Relaxed structures: GaSb/In0.8125Al0.1875As0.6875Sb0.3125 on GaSb(001)

Each layer is strained to the substrate's lattice, and an alloy is one quasirandom cell.

A superlattice of the two layers (Al5As18Ga24In19Sb30), relaxed in r2SCAN:
96
Lattice="8.6394 0 0 0 8.6394 0 0 0 36.8683" pbc="T T T"
Ga 4.335 4.333 0.733
Ga 8.613 4.342 0.695
Ga 8.591 8.609 0.7
Ga 4.352 8.621 0.758
Sb 2.145 4.341 2.225
Sb 2.14 8.611 2.22
Sb 6.484 4.318 2.271
Sb 6.487 8.634 2.3
Ga 2.147 2.155 3.74
Ga 6.486 2.165 3.805
Ga 2.151 6.479 3.787
Ga 6.482 6.468 3.809
Sb 0.012 2.161 5.321
Sb 4.302 2.16 5.306
Sb 0.003 6.476 5.335
Sb 4.312 6.477 5.326
Ga 0.004 0.002 6.858
Ga 4.316 0.003 6.853
Ga 0.005 4.316 6.861
Ga 4.314 4.315 6.857
Sb 2.16 0 8.396
Sb 6.48 0.002 8.39
Sb 2.159 4.319 8.397
Sb 6.481 4.317 8.393
Ga 2.157 2.161 9.929
Ga 6.484 2.158 9.932
Ga 2.159 6.479 9.93
Ga 6.483 6.482 9.933
Sb 0.005 2.156 11.474
Sb 4.317 2.165 11.455
Sb 0.007 6.484 11.477
Sb 4.316 6.476 11.464
Ga 0.015 0.003 13.027
Ga 4.307 0.006 12.983
Ga 0.002 4.317 13.01
Ga 4.322 4.315 13.002
Sb 6.458 0.005 14.51
Sb 2.167 4.308 14.545
Sb 6.478 4.318 14.536
Sb 2.186 0.015 14.572
Ga 6.459 6.498 16.047
Ga 6.464 2.144 16.059
Ga 2.19 2.178 16.134
Ga 2.19 6.467 16.076
Sb 8.631 6.515 17.533
Sb 8.61 2.13 17.584
Sb 4.342 6.423 17.629
Sb 4.369 2.224 17.676
In 8.52 4.346 19.247
Al 4.453 4.348 19.277
In 4.343 8.62 19.366
In 8.62 8.616 19.366
Sb 2.239 4.308 20.74
As 6.395 4.437 20.817
As 2.158 0.007 20.864
As 6.483 8.536 20.934
In 6.463 2.197 22.291
Al 6.471 6.458 22.313
In 2.163 2.103 22.446
In 2.154 6.532 22.41
As 4.45 6.466 23.76
As 8.5 6.458 23.787
As 4.372 2.171 23.885
As 8.577 2.177 23.874
In 4.447 8.599 25.305
In 8.5 8.62 25.346
In 8.594 4.335 25.408
In 4.365 4.358 25.373
Sb 2.183 0.021 26.909
As 2.18 4.305 26.87
As 6.461 4.396 26.991
As 6.444 8.566 27
Al 6.451 6.483 28.341
In 6.4 2.16 28.471
In 2.184 6.369 28.48
In 2.29 2.279 28.577
Sb 8.506 6.489 29.993
Sb 8.618 2.155 30.135
Sb 4.456 6.39 30.08
As 4.397 2.254 30.208
In 4.355 0.045 31.713
Al 4.484 4.256 31.669
In 8.462 4.371 31.77
In 8.605 8.589 31.823
Sb 2.261 4.321 33.129
As 2.186 8.635 33.242
As 6.336 4.405 33.324
As 6.447 8.543 33.36
In 2.166 2.103 34.807
In 6.45 2.158 34.775
In 2.194 6.532 34.811
Al 6.427 6.476 34.758
As 8.521 6.474 36.173
As 4.32 2.142 36.338
As 8.619 2.154 36.292
As 4.426 6.493 36.262
